Relaxed structures from a DFT study of the Mo2N (fcc metal with ordered N in half of its octahedral holes)(001) / bcc Mo(110) junction

They can include metastable forms and reference structures, such as a clean host or a free molecule. Learned potentials proposed many of the starting structures, and made any amorphous part.

The stack (70 Mo and 15 N atoms), relaxed in r2SCAN under constraints:
85
Lattice="4.3552 0 0 0 12.6835 0 0 0 33" pbc="T T F"
Mo 2.178 0 6.5
Mo 2.178 4.228 6.5
Mo 2.178 8.456 6.5
N 2.178 2.114 6.633
N 2.178 6.342 6.633
N 2.178 10.57 6.633
Mo 0 2.114 6.736
Mo 0 6.342 6.736
Mo 0 10.57 6.736
Mo 0 0 8.476
Mo 0 4.228 8.476
Mo 0 8.456 8.476
N 2.178 0 8.58
N 2.178 4.228 8.58
N 2.178 8.456 8.58
Mo 2.178 2.114 8.712
Mo 2.178 6.342 8.712
Mo 2.178 10.57 8.712
Mo 4.352 2.114 10.392
Mo 4.348 6.355 10.402
Mo 4.349 10.557 10.401
N 0.003 4.238 10.579
N 0.009 8.456 10.626
N 0.005 12.673 10.579
Mo 2.187 -0.001 10.704
Mo 2.186 4.231 10.703
Mo 2.188 8.456 10.737
Mo 2.184 2.114 12.377
N 4.35 2.115 12.444
Mo 2.181 6.33 12.492
N 4.353 6.364 12.452
N 4.354 10.548 12.452
Mo 2.181 10.581 12.492
Mo 0.02 0.007 12.664
Mo 0.022 4.222 12.664
Mo 0.01 8.456 12.771
Mo 2.179 0.052 14.422
Mo 2.178 4.176 14.424
N 2.23 2.114 14.472
Mo 0.063 2.116 14.57
Mo 0.038 6.178 14.58
N 2.198 6.325 14.58
N 2.196 10.586 14.579
Mo 0.037 10.736 14.581
Mo 2.044 8.456 14.652
Mo 2.269 2.117 16.606
Mo 0.097 0.39 16.685
Mo 0.093 3.843 16.685
Mo 2.288 5.457 16.704
Mo 2.291 11.461 16.706
Mo 0.138 7.001 17.024
Mo 0.141 9.918 17.025
Mo 2.336 8.459 17.14
Mo 0.111 2.118 18.895
Mo 2.292 0.539 18.976
Mo 2.291 3.695 18.976
Mo 0.12 5.255 19.043
Mo 0.121 11.663 19.044
Mo 2.312 6.836 19.182
Mo 2.312 10.083 19.182
Mo 0.148 8.459 19.254
Mo 2.295 2.118 21.247
Mo 0.12 0.552 21.286
Mo 0.119 3.683 21.286
Mo 2.299 5.257 21.315
Mo 2.3 11.661 21.316
Mo 0.126 6.85 21.367
Mo 2.308 8.459 21.389
Mo 0.126 10.068 21.367
Mo 2.298 0.532 23.574
Mo 0.12 2.117 23.574
Mo 2.298 3.703 23.574
Mo 0.12 5.288 23.574
Mo 2.298 6.874 23.574
Mo 0.12 8.459 23.574
Mo 2.298 10.045 23.574
Mo 0.12 11.63 23.574
Mo 0.12 0.532 25.823
Mo 2.298 2.117 25.823
Mo 0.12 3.703 25.823
Mo 2.298 5.288 25.823
Mo 0.12 6.874 25.823
Mo 2.298 8.459 25.823
Mo 0.12 10.045 25.823
Mo 2.298 11.63 25.823

The stack (70 Mo and 15 N atoms), relaxed in r2SCAN under constraints:
85
Lattice="4.3552 0 0 0 12.6835 0 0 0 33" pbc="T T F"
Mo 2.178 0 6.5
Mo 2.178 4.228 6.5
Mo 2.178 8.456 6.5
N 2.178 2.114 6.633
N 2.178 6.342 6.633
N 2.178 10.57 6.633
Mo 0 2.114 6.736
Mo 0 6.342 6.736
Mo 0 10.57 6.736
Mo 0 0 8.476
Mo 0 4.228 8.476
Mo 0 8.456 8.476
N 2.178 0 8.58
N 2.178 4.228 8.58
N 2.178 8.456 8.58
Mo 2.178 2.114 8.712
Mo 2.178 6.342 8.712
Mo 2.178 10.57 8.712
Mo 4.341 2.109 10.44
Mo 4.345 6.344 10.397
Mo 4.35 10.585 10.397
N 0.003 4.222 10.525
N 0.009 0.004 10.649
N 0.009 8.459 10.558
Mo 2.189 4.226 10.723
Mo 2.19 8.436 10.706
Mo 2.188 12.672 10.737
Mo 2.176 6.345 12.432
N 0.004 10.595 12.448
N 0.004 2.042 12.512
N 0.006 6.301 12.46
Mo 2.181 10.534 12.463
Mo 0.073 4.174 12.591
Mo 0.028 8.464 12.634
Mo 2.187 2.019 12.687
Mo 0.024 0.003 12.812
Mo 2.196 8.429 14.496
Mo 4.347 2.428 14.617
Mo 2.189 4.199 14.578
N 2.191 6.317 14.564
Mo 0.011 6.648 14.606
Mo 0.015 10.396 14.574
N 2.195 10.551 14.563
Mo 2.19 12.58 14.622
N 0.008 4.495 14.674
Mo 0.018 4.753 16.748
Mo 2.193 6.512 16.667
Mo 0.014 8.203 16.737
Mo 2.193 9.854 16.718
Mo 2.192 3.186 16.918
Mo 0.016 1.651 17.037
Mo 0.016 11.404 16.995
Mo 2.193 0.21 17.092
Mo 2.194 4.946 19.031
Mo 0.016 6.529 18.97
Mo 2.193 8.108 19.023
Mo 0.016 3.379 19.137
Mo 0.015 9.695 19.067
Mo 2.193 1.784 19.247
Mo 2.193 11.258 19.183
Mo 0.016 0.185 19.255
Mo 0.017 4.96 21.333
Mo 2.194 6.532 21.303
Mo 0.016 8.1 21.329
Mo 2.194 9.673 21.347
Mo 2.194 0.18 21.417
Mo 0.016 1.778 21.42
Mo 2.195 3.382 21.375
Mo 0.016 11.256 21.391
Mo 0.017 0.185 23.616
Mo 2.195 1.77 23.616
Mo 0.017 3.356 23.616
Mo 2.195 4.941 23.616
Mo 0.017 6.527 23.616
Mo 2.195 8.112 23.616
Mo 0.017 9.698 23.616
Mo 2.195 11.283 23.616
Mo 2.195 0.185 25.865
Mo 0.017 1.77 25.865
Mo 2.195 3.356 25.865
Mo 0.017 4.941 25.865
Mo 2.195 6.527 25.865
Mo 0.017 8.112 25.865
Mo 2.195 9.698 25.865
Mo 0.017 11.283 25.865

The stack (70 Mo and 15 N atoms), relaxed in r2SCAN under constraints:
85
Lattice="4.3552 0 0 0 12.6835 0 0 0 33" pbc="T T F"
Mo 2.178 0 6.5
Mo 2.178 4.228 6.5
Mo 2.178 8.456 6.5
N 2.178 2.114 6.633
N 2.178 6.342 6.633
N 2.178 10.57 6.633
Mo 0 2.114 6.736
Mo 0 6.342 6.736
Mo 0 10.57 6.736
Mo 0 0 8.476
Mo 0 4.228 8.476
Mo 0 8.456 8.476
N 2.178 0 8.58
N 2.178 4.228 8.58
N 2.178 8.456 8.58
Mo 2.178 2.114 8.712
Mo 2.178 6.342 8.712
Mo 2.178 10.57 8.712
Mo 0.005 2.123 10.402
Mo 0.006 6.342 10.362
Mo 0.003 10.561 10.4
N 4.334 0 10.577
N 4.352 4.24 10.594
N 4.353 8.444 10.594
Mo 2.175 0.002 10.709
Mo 2.155 4.219 10.723
Mo 2.156 8.465 10.722
N 0.022 6.343 12.427
Mo 2.19 2.113 12.455
N 4.31 2.126 12.463
Mo 2.156 6.342 12.534
Mo 2.189 10.571 12.457
N 4.31 10.559 12.462
Mo 0.056 0.001 12.667
Mo 4.272 4.237 12.705
Mo 4.272 8.449 12.705
Mo 2.208 0.001 14.438
N 2.336 2.1 14.546
Mo 2.018 4.21 14.511
Mo 3.969 6.345 14.493
Mo 2.011 8.472 14.514
N 2.333 10.584 14.548
Mo 0.171 2.042 14.576
Mo 0.17 10.645 14.575
N 1.831 6.342 14.655
Mo 2.655 1.664 16.64
Mo 2.657 11.029 16.639
Mo 0.44 0.005 16.711
Mo 0.82 6.346 16.763
Mo 0.612 3.288 16.921
Mo 2.949 4.804 16.915
Mo 2.953 7.889 16.916
Mo 0.615 9.405 16.922
Mo 2.743 0.005 18.994
Mo 0.585 1.578 18.988
Mo 0.586 11.115 18.987
Mo 2.802 3.168 19.085
Mo 0.697 4.764 19.11
Mo 2.895 6.347 19.105
Mo 0.697 7.929 19.111
Mo 2.803 9.525 19.086
Mo 0.612 0.005 21.285
Mo 2.795 1.578 21.277
Mo 0.635 3.162 21.316
Mo 2.835 4.748 21.329
Mo 0.66 6.346 21.33
Mo 2.835 7.945 21.329
Mo 0.636 9.531 21.317
Mo 2.796 11.116 21.277
Mo 2.814 0.005 23.556
Mo 0.636 1.59 23.556
Mo 2.814 3.176 23.556
Mo 0.636 4.761 23.556
Mo 2.814 6.347 23.556
Mo 0.636 7.932 23.556
Mo 2.814 9.517 23.556
Mo 0.636 11.103 23.556
Mo 0.636 0.005 25.806
Mo 2.814 1.59 25.806
Mo 0.636 3.176 25.806
Mo 2.814 4.761 25.806
Mo 0.636 6.347 25.806
Mo 2.814 7.932 25.806
Mo 0.636 9.517 25.806
Mo 2.814 11.103 25.806

The stack (69 Mo and 15 N atoms), relaxed in r2SCAN under constraints:
84
Lattice="4.3552 0 0 0 12.6835 0 0 0 33" pbc="T T F"
Mo 2.178 0 6.5
Mo 2.178 4.228 6.5
Mo 2.178 8.456 6.5
N 2.178 2.114 6.633
N 2.178 6.342 6.633
N 2.178 10.57 6.633
Mo 0 2.114 6.736
Mo 0 6.342 6.736
Mo 0 10.57 6.736
Mo 0 0 8.476
Mo 0 4.228 8.476
Mo 0 8.456 8.476
N 2.178 0 8.58
N 2.178 4.228 8.58
N 2.178 8.456 8.58
Mo 2.178 2.114 8.712
Mo 2.178 6.342 8.712
Mo 2.178 10.57 8.712
Mo 4.353 2.095 10.384
Mo 4.352 6.361 10.383
Mo 4.341 10.57 10.456
N 0.006 4.228 10.559
N 0.011 8.477 10.612
N 0.012 12.662 10.612
Mo 2.19 4.228 10.676
Mo 2.19 8.461 10.722
Mo 2.191 12.679 10.722
Mo 2.182 2.143 12.344
Mo 2.182 6.31 12.344
N 0.003 2.096 12.426
N 4.354 6.361 12.426
Mo 0.025 4.228 12.632
N 0.014 10.57 12.63
Mo 0.022 8.477 12.728
Mo 0.022 12.664 12.728
Mo 2.172 10.568 12.801
Mo 2.191 0.11 14.427
N 2.21 2.135 14.434
Mo 2.198 4.228 14.366
N 2.212 6.32 14.434
Mo 2.19 8.345 14.427
Mo 0.036 2.211 14.535
Mo 0.035 6.247 14.535
Mo 0.062 10.574 14.729
N 2.213 10.569 15.042
Mo 2.223 2.515 16.535
Mo 0.039 4.228 16.531
Mo 2.222 5.941 16.535
Mo 0.047 0.731 16.689
Mo 0.045 7.724 16.69
Mo 2.231 9.212 16.773
Mo 2.235 11.927 16.773
Mo 0.047 2.635 18.789
Mo 2.223 4.228 18.806
Mo 0.046 5.822 18.79
Mo 2.224 1.047 18.895
Mo 2.224 7.409 18.896
Mo 0.049 8.995 18.942
Mo 0.05 12.144 18.942
Mo 2.226 10.57 19.013
Mo 0.049 1.069 21.12
Mo 2.226 2.652 21.084
Mo 0.048 4.228 21.094
Mo 2.226 5.804 21.085
Mo 0.049 7.387 21.12
Mo 2.227 8.968 21.174
Mo 0.049 10.57 21.173
Mo 2.226 12.172 21.174
Mo 2.228 1.057 23.377
Mo 0.05 2.642 23.377
Mo 2.228 4.228 23.377
Mo 0.05 5.813 23.377
Mo 2.228 7.399 23.377
Mo 0.05 8.984 23.377
Mo 2.228 10.569 23.377
Mo 0.05 12.155 23.377
Mo 0.05 1.057 25.627
Mo 2.228 2.642 25.627
Mo 0.05 4.228 25.627
Mo 2.228 5.813 25.627
Mo 0.05 7.399 25.627
Mo 2.228 8.984 25.627
Mo 0.05 10.569 25.627
Mo 2.228 12.155 25.627

The stack (70 Mo and 15 N atoms), relaxed in r2SCAN under constraints:
85
Lattice="4.3552 0 0 0 12.6835 0 0 0 33" pbc="T T F"
Mo 2.178 0 6.5
Mo 2.178 4.228 6.5
Mo 2.178 8.456 6.5
N 2.178 2.114 6.633
N 2.178 6.342 6.633
N 2.178 10.57 6.633
Mo 0 2.114 6.736
Mo 0 6.342 6.736
Mo 0 10.57 6.736
Mo 0 0 8.476
Mo 0 4.228 8.476
Mo 0 8.456 8.476
N 2.178 0 8.58
N 2.178 4.228 8.58
N 2.178 8.456 8.58
Mo 2.178 2.114 8.712
Mo 2.178 6.342 8.712
Mo 2.178 10.57 8.712
Mo 4.334 2.132 10.396
Mo 4.332 6.329 10.445
Mo 4.342 10.563 10.392
N 0.014 0.012 10.508
N 0.013 4.224 10.638
N 0.02 8.435 10.6
Mo 2.201 0.018 10.676
Mo 2.208 8.445 10.737
Mo 2.199 4.232 10.77
N 0.017 10.579 12.449
Mo 2.184 10.604 12.366
N 0.001 2.141 12.469
Mo 2.18 2.058 12.5
N 0.01 6.353 12.509
Mo 0.049 12.664 12.55
Mo 2.188 6.332 12.676
Mo 0.064 8.526 12.696
Mo 0.13 4.31 12.807
Mo 2.227 8.663 14.405
Mo 2.198 0.068 14.483
N 2.218 10.734 14.478
Mo 0.004 1.61 14.572
Mo 0.081 6.722 14.624
Mo 0.034 10.77 14.597
Mo 2.172 3.524 14.701
N 4.324 3.639 14.734
N 2.247 6.606 14.749
Mo 2.209 10.731 16.638
Mo 2.215 7.433 16.746
Mo 0.036 9.058 16.718
Mo 2.194 1.349 16.765
Mo 0.017 3.011 16.82
Mo 0.023 12.446 16.778
Mo 2.195 4.464 17.117
Mo 0.026 5.958 17.131
Mo 2.206 9.203 19.017
Mo 0.026 10.758 18.952
Mo 2.203 12.355 19.025
Mo 0.02 1.237 19.056
Mo 2.198 2.821 19.122
Mo 0.027 7.631 19.089
Mo 0.021 4.393 19.225
Mo 2.201 6.052 19.222
Mo 2.202 1.232 21.331
Mo 2.205 7.624 21.342
Mo 0.027 9.214 21.315
Mo 2.205 10.77 21.28
Mo 0.026 12.349 21.307
Mo 0.024 2.82 21.353
Mo 2.202 4.421 21.39
Mo 0.026 6.03 21.393
Mo 0.028 1.26 23.59
Mo 2.206 2.845 23.59
Mo 0.028 4.431 23.59
Mo 2.206 6.016 23.59
Mo 0.028 7.602 23.59
Mo 2.206 9.187 23.59
Mo 0.028 10.772 23.59
Mo 2.206 12.358 23.59
Mo 2.206 1.26 25.84
Mo 0.028 2.845 25.84
Mo 2.206 4.431 25.84
Mo 0.028 6.016 25.84
Mo 2.206 7.602 25.84
Mo 0.028 9.187 25.84
Mo 2.206 10.772 25.84
Mo 0.028 12.358 25.84

The stack (69 Mo and 15 N atoms), relaxed in r2SCAN under constraints:
84
Lattice="4.3552 0 0 0 12.6835 0 0 0 33" pbc="T T F"
Mo 2.178 0 6.5
Mo 2.178 4.228 6.5
Mo 2.178 8.456 6.5
N 2.178 2.114 6.633
N 2.178 6.342 6.633
N 2.178 10.57 6.633
Mo 0 2.114 6.736
Mo 0 6.342 6.736
Mo 0 10.57 6.736
Mo 0 0 8.476
Mo 0 4.228 8.476
Mo 0 8.456 8.476
N 2.178 0 8.58
N 2.178 4.228 8.58
N 2.178 8.456 8.58
Mo 2.178 2.114 8.712
Mo 2.178 6.342 8.712
Mo 2.178 10.57 8.712
Mo 4.326 2.115 10.35
Mo 4.345 10.549 10.398
N 4.348 4.215 10.514
N 0.006 12.68 10.527
Mo 2.195 0.009 10.678
Mo 2.19 4.323 10.73
Mo 4.31 6.316 10.688
N 0.013 8.428 10.657
Mo 2.202 8.449 10.763
N 0.005 2.165 12.413
N 0.012 10.584 12.448
Mo 2.179 10.611 12.354
Mo 2.184 2.111 12.479
Mo 0.05 0.043 12.585
Mo 0.147 4.351 12.572
Mo 0.06 8.501 12.792
N 0.019 6.374 12.897
Mo 2.198 6.411 12.932
Mo 2.193 0.171 14.389
Mo 4.349 1.898 14.512
Mo 2.185 3.819 14.53
Mo 2.211 8.711 14.496
N 2.201 10.76 14.457
N 4.348 3.995 14.623
Mo 0.018 10.827 14.564
Mo 0.004 6.659 14.969
N 2.195 6.184 15.12
Mo 0.012 0.09 16.621
Mo 2.187 1.7 16.614
Mo 2.192 11.027 16.562
Mo 0.014 3.426 16.67
Mo 0.016 9.21 16.664
Mo 2.188 7.726 16.765
Mo 2.182 4.993 16.884
Mo 0.013 11.107 18.828
Mo 2.189 0.011 18.871
Mo 0.011 1.606 18.876
Mo 2.19 3.19 18.939
Mo 2.19 9.53 18.89
Mo 0.011 4.772 18.96
Mo 2.189 6.375 19.044
Mo 0.011 7.943 18.954
Mo 0.011 0.012 21.136
Mo 2.189 1.593 21.139
Mo 0.011 9.542 21.141
Mo 2.189 11.119 21.123
Mo 0.011 3.18 21.159
Mo 2.188 4.76 21.202
Mo 0.01 6.362 21.203
Mo 2.188 7.959 21.199
Mo 2.187 0.015 23.412
Mo 0.01 1.6 23.412
Mo 2.187 3.186 23.412
Mo 0.01 4.771 23.412
Mo 2.187 6.357 23.412
Mo 0.01 7.942 23.412
Mo 2.187 9.528 23.412
Mo 0.01 11.113 23.412
Mo 0.01 0.015 25.662
Mo 2.187 1.6 25.662
Mo 0.01 3.186 25.662
Mo 2.187 4.771 25.662
Mo 0.01 6.357 25.662
Mo 2.187 7.942 25.662
Mo 0.01 9.528 25.662
Mo 2.187 11.113 25.662

One of the parted halves (30 Mo and 15 N atoms), relaxed in r2SCAN with the first 18 atoms held:
45
Lattice="4.3552 0 0 0 12.6835 0 0 0 33" pbc="T T F"
Mo 2.178 0 6.5
Mo 2.178 4.228 6.5
Mo 2.178 8.456 6.5
N 2.178 2.114 6.633
N 2.178 6.342 6.633
N 2.178 10.57 6.633
Mo 0 2.114 6.736
Mo 0 6.342 6.736
Mo 0 10.57 6.736
Mo 0 0 8.476
Mo 0 4.228 8.476
Mo 0 8.456 8.476
N 2.178 0 8.58
N 2.178 4.228 8.58
N 2.178 8.456 8.58
Mo 2.178 2.114 8.712
Mo 2.178 6.342 8.712
Mo 2.178 10.57 8.712
Mo 0 2.114 10.353
Mo 0 6.342 10.353
Mo 4.355 10.57 10.352
N 0.001 0 10.591
N 0 4.228 10.591
N 0.003 8.456 10.591
Mo 2.178 0.002 10.699
Mo 2.178 4.228 10.698
Mo 2.179 8.455 10.698
N 0 2.115 12.441
N 0.005 6.343 12.441
N 0.007 10.571 12.44
Mo 2.178 2.115 12.574
Mo 2.178 6.343 12.573
Mo 2.179 10.569 12.573
Mo 0.001 0.001 12.714
Mo 0.001 4.229 12.715
Mo 0.001 8.457 12.715
Mo 2.179 0.001 14.355
Mo 4.35 2.114 14.446
Mo 2.179 4.229 14.356
Mo 4.349 6.343 14.446
Mo 2.179 8.457 14.355
Mo 4.347 10.571 14.446
N 2.174 2.115 14.726
N 2.172 6.343 14.726
N 2.17 10.571 14.726

One of the parted halves (40 Mo atoms), relaxed in r2SCAN with the first 16 atoms held:
40
Lattice="4.3552 0 0 0 12.6835 0 0 0 33" pbc="T T F"
Mo 0.017 0.185 23.616
Mo 2.195 1.77 23.616
Mo 0.017 3.356 23.616
Mo 2.195 4.941 23.616
Mo 0.017 6.527 23.616
Mo 2.195 8.112 23.616
Mo 0.017 9.698 23.616
Mo 2.195 11.283 23.616
Mo 2.195 0.185 25.865
Mo 0.017 1.77 25.865
Mo 2.195 3.356 25.865
Mo 0.017 4.941 25.865
Mo 2.195 6.527 25.865
Mo 0.017 8.112 25.865
Mo 2.195 9.698 25.865
Mo 0.017 11.283 25.865
Mo 2.195 0.185 16.959
Mo 0.018 1.772 16.959
Mo 2.195 3.356 16.959
Mo 0.017 4.942 16.959
Mo 2.195 6.527 16.959
Mo 0.017 8.114 16.959
Mo 2.195 9.698 16.959
Mo 0.017 11.285 16.959
Mo 0.017 0.186 19.11
Mo 2.195 1.771 19.11
Mo 0.017 3.357 19.11
Mo 2.195 4.942 19.11
Mo 0.017 6.527 19.11
Mo 2.195 8.113 19.11
Mo 0.017 9.698 19.11
Mo 2.195 11.283 19.11
Mo 2.195 0.185 21.366
Mo 0.017 1.771 21.366
Mo 2.195 3.355 21.366
Mo 0.017 4.942 21.366
Mo 2.195 6.526 21.366
Mo 0.017 8.113 21.366
Mo 2.195 9.697 21.366
Mo 0.017 11.284 21.366
